Relaxed point defects in HgCu2Al2Te5 (C2221)

Each is one defect in a periodic cell, named by the atoms that it adds and removes. Nearby atoms may have rearranged, and its site needn't be the most stable one. Unless it was free, the lattice is the bulk crystal's, which may come from another functional.

One interstitial H atom (Al16Cu16HHg8Te40, charge +1), loosely relaxed in HSE06:
81
Lattice="0 0 12.1963 0 12.1667 6.0981 -15.3267 3.0417 0" pbc="T T T"
Te -5.858 1.464 1.534
Te -0.009 1.514 1.53
Te -9.612 4.396 1.655
Cu -4.402 6.058 3.042
Hg -7.567 2.936 3.128
Al -13.876 3.002 3.052
Cu -1.478 3.009 3.062
Al -10.997 6.107 3.144
Te -2.953 1.495 4.549
Te -12.422 4.521 4.636
Te -5.86 4.569 4.557
Te -15.316 7.549 4.574
Te -9.446 7.587 4.615
Te -2.951 7.582 4.553
Te -12.372 10.619 4.601
Cu -10.914 3.009 6.104
Al -4.421 3.018 6.104
Cu -13.861 6.067 6.132
Hg -7.606 6.093 6.103
Al -1.461 6.055 6.092
Cu -10.911 9.094 6.104
Al -4.436 9.091 6.108
Cu -13.854 12.12 6.098
Hg -7.603 12.116 6.065
Al -1.469 12.126 6.098
Te -9.45 4.557 7.548
Te -0.007 1.523 7.64
Te -2.926 4.53 7.637
Te -12.362 7.569 7.615
Te -0.002 7.598 7.633
Te -9.449 10.629 7.564
Te -2.945 10.605 7.648
Te -12.393 13.634 7.611
Te -5.87 1.491 7.658
Te -5.885 7.584 7.682
Hg -7.801 2.939 9.06
Al -13.856 3.007 9.144
Al -10.88 6.034 9.145
Cu -4.406 6.043 9.128
Hg -7.719 9.145 9.124
Al -10.878 12.132 9.146
Cu -4.41 12.129 9.146
Cu -1.486 3.014 9.164
Al -13.847 9.096 9.152
Cu -1.492 9.082 9.156
Te -5.834 4.391 10.513
Te -5.872 10.609 10.63
Te -2.946 1.488 10.654
Te -12.385 4.546 10.693
Te 0.001 4.512 10.675
Te -9.451 7.582 10.728
Te -2.964 7.571 10.655
Te -12.356 10.615 10.699
Te -0.007 10.577 10.677
Te -9.446 13.682 10.699
Hg -7.137 6.428 11.701
Cu -10.965 2.986 12.174
Al -4.397 3.012 12.215
Cu -13.863 6.047 12.199
Al -1.467 6.061 12.197
Cu -10.901 9.108 12.237
Al -4.394 9.133 12.208
Cu -13.838 12.128 12.193
Al -1.463 12.148 12.196
Hg -7.59 12.157 12.165
H -8.851 5.581 12.979
Te -12.394 7.572 13.693
Te -0.003 7.611 13.724
Te -9.443 10.664 13.661
Te -12.376 13.649 13.697
Te -2.934 4.537 13.756
Te -5.847 7.633 13.791
Te -2.929 10.636 13.761
Al -13.86 9.109 15.25
Hg -7.756 9.141 15.229
Cu -1.48 9.098 15.254
Al -10.898 12.14 15.253
Cu -4.421 12.138 15.254
Te -5.877 10.59 16.715
Te -15.317 13.626 16.774
Te -9.459 13.649 16.829

One interstitial H atom (Al16Cu16HHg8Te40, atomic moments summing to 0.6 μB), relaxed in HSE06:
81
Lattice="0 0 12.1963 0 12.1667 6.0981 -15.3267 3.0417 0" pbc="T T T"
Te -5.882 1.524 1.544
Te -15.321 4.558 1.526
Te -9.78 4.283 1.714
Cu -1.488 3.011 3.038
Al -13.858 3.012 3.061
Hg -7.668 3.001 3.089
Cu -4.384 6.058 3.065
Al -10.999 6.072 3.153
Te -2.957 1.505 4.537
Te -0.003 4.524 4.544
Te -5.877 4.559 4.534
Te -9.438 7.581 4.596
Te -2.94 7.597 4.558
Te -12.361 10.621 4.59
Te -12.456 4.54 4.681
Cu -10.906 3.015 6.099
Al -4.444 3.012 6.093
Cu -13.921 6.092 6.134
Hg -7.608 6.088 6.102
Al -1.461 6.058 6.084
Cu -10.89 9.099 6.094
Al -4.443 9.111 6.093
Cu -13.871 12.092 6.083
Hg -7.6 12.135 6.086
Al -1.457 12.125 6.1
Te -2.925 4.521 7.615
Te -9.452 4.563 7.556
Te -12.382 7.581 7.58
Te -0.009 7.592 7.631
Te -9.438 10.632 7.57
Te -2.952 10.619 7.646
Te -12.431 13.591 7.621
Te -5.893 1.508 7.664
Te -0.018 1.531 7.652
Te -5.89 7.613 7.666
Al -13.847 3.014 9.14
Hg -7.758 3.023 9.127
Al -10.875 6.09 9.13
Cu -4.358 6.104 9.067
Al -13.838 9.103 9.149
Cu -1.485 9.102 9.143
Cu -4.431 12.154 9.13
Cu -1.497 3.023 9.171
Hg -7.752 9.093 9.172
Al -10.872 12.131 9.153
Te -5.739 4.444 10.468
Te -2.944 7.595 10.644
Te -5.876 10.612 10.607
Te -2.936 1.475 10.652
Te -12.387 4.569 10.666
Te -9.44 7.54 10.732
Te -15.321 7.56 10.673
Te -12.365 10.624 10.704
Te -0.009 10.598 10.675
Te -9.445 13.653 10.724
Hg -7.245 6.131 12.03
Cu -11.055 2.93 12.129
Al -4.402 3.013 12.18
Cu -13.849 6.056 12.199
Al -1.468 6.069 12.19
Cu -10.892 9.09 12.189
Al -4.381 9.163 12.191
Cu -13.841 12.144 12.19
Hg -7.587 12.14 12.176
Al -1.461 12.171 12.191
H -8.596 5.431 13.068
Te -2.942 4.539 13.737
Te -12.376 7.572 13.695
Te -0.001 7.617 13.717
Te -9.445 10.635 13.655
Te -12.368 13.652 13.696
Te -5.754 7.68 13.803
Te -2.917 10.662 13.75
Al -13.845 9.112 15.231
Hg -7.719 9.102 15.191
Cu -1.483 9.109 15.243
Al -10.875 12.139 15.24
Cu -4.431 12.149 15.244
Te -5.891 10.611 16.714
Te -15.311 13.628 16.767
Te -9.453 13.662 16.819

One interstitial H atom (Al16Cu16HHg8Te40, charge -1), relaxed in HSE06:
81
Lattice="0 0 12.1963 0 12.1667 6.0981 -15.3267 3.0417 0" pbc="T T T"
Al -1.828 0.374 0.182
H -2.912 1.491 1.08
Te -9.441 4.618 1.422
Te -15.261 4.66 1.549
Te -5.926 1.446 1.624
Al -13.828 3.053 3.022
Hg -7.734 3.096 2.985
Al -10.864 6.093 3.03
Cu -4.417 6.091 3.045
Cu -1.366 3.105 3.109
Te -2.934 1.538 4.497
Te -5.89 4.563 4.51
Te -2.942 7.642 4.517
Te -12.339 4.57 4.581
Te -15.266 7.638 4.63
Te -9.45 7.621 4.608
Te -12.397 10.71 4.609
Cu -13.943 12.242 6.045
Hg -7.623 12.2 6.044
Cu -10.911 3.044 6.134
Al -4.439 3.027 6.058
Cu -13.781 6.089 6.089
Hg -7.618 6.091 6.089
Al -1.483 6.131 6.089
Cu -10.924 9.149 6.078
Al -4.461 9.107 6.092
Te -5.925 1.542 7.607
Te -15.276 4.575 7.571
Te -9.412 4.552 7.602
Te -2.962 4.581 7.597
Te -12.348 7.606 7.609
Te 0.001 7.652 7.629
Te -9.446 10.66 7.553
Te -12.383 13.671 7.567
Te -5.869 7.57 7.686
Te -3.004 10.611 7.654
Cu -1.387 3.119 9.022
Al -10.86 6.077 9.15
Al -13.841 9.14 9.136
Hg -7.723 9.123 9.109
Cu -1.49 9.137 9.149
Al -10.885 12.176 9.12
Al -13.918 3.012 9.206
Hg -7.586 3.176 9.231
Cu -4.452 5.995 9.217
Cu -4.461 12.098 9.208
Te -2.946 1.528 10.318
Te -2.952 7.589 10.632
Te -15.314 13.68 10.646
Te -12.374 4.572 10.677
Te -15.313 7.602 10.663
Te -9.418 7.583 10.722
Te -5.926 10.601 10.676
Te -12.363 10.663 10.685
Te -9.475 13.724 10.678
Te -5.689 4.386 10.808
Hg -7.498 6.017 12.052
Cu -10.905 3.044 12.185
Cu -13.807 6.113 12.172
Al -1.468 6.096 12.208
Cu -10.896 9.12 12.18
Al -4.445 9.085 12.195
Cu -13.841 12.178 12.188
Hg -7.67 12.199 12.155
Al -1.476 12.183 12.163
Al -4.016 2.598 12.437
Te -12.367 7.624 13.703
Te 0.001 7.659 13.733
Te -2.911 10.598 13.693
Te -9.467 10.664 13.671
Te -12.405 13.694 13.721
Te -2.882 4.572 13.79
Te -5.896 7.589 13.758
Cu -4.467 12.099 15.083
Hg -7.713 9.139 15.217
Al -13.835 9.164 15.247
Al -10.887 12.191 15.246
Cu -1.4 9.218 15.314
Te -5.879 10.643 16.704
Te -9.431 13.73 16.768
Te -0.134 10.804 16.911
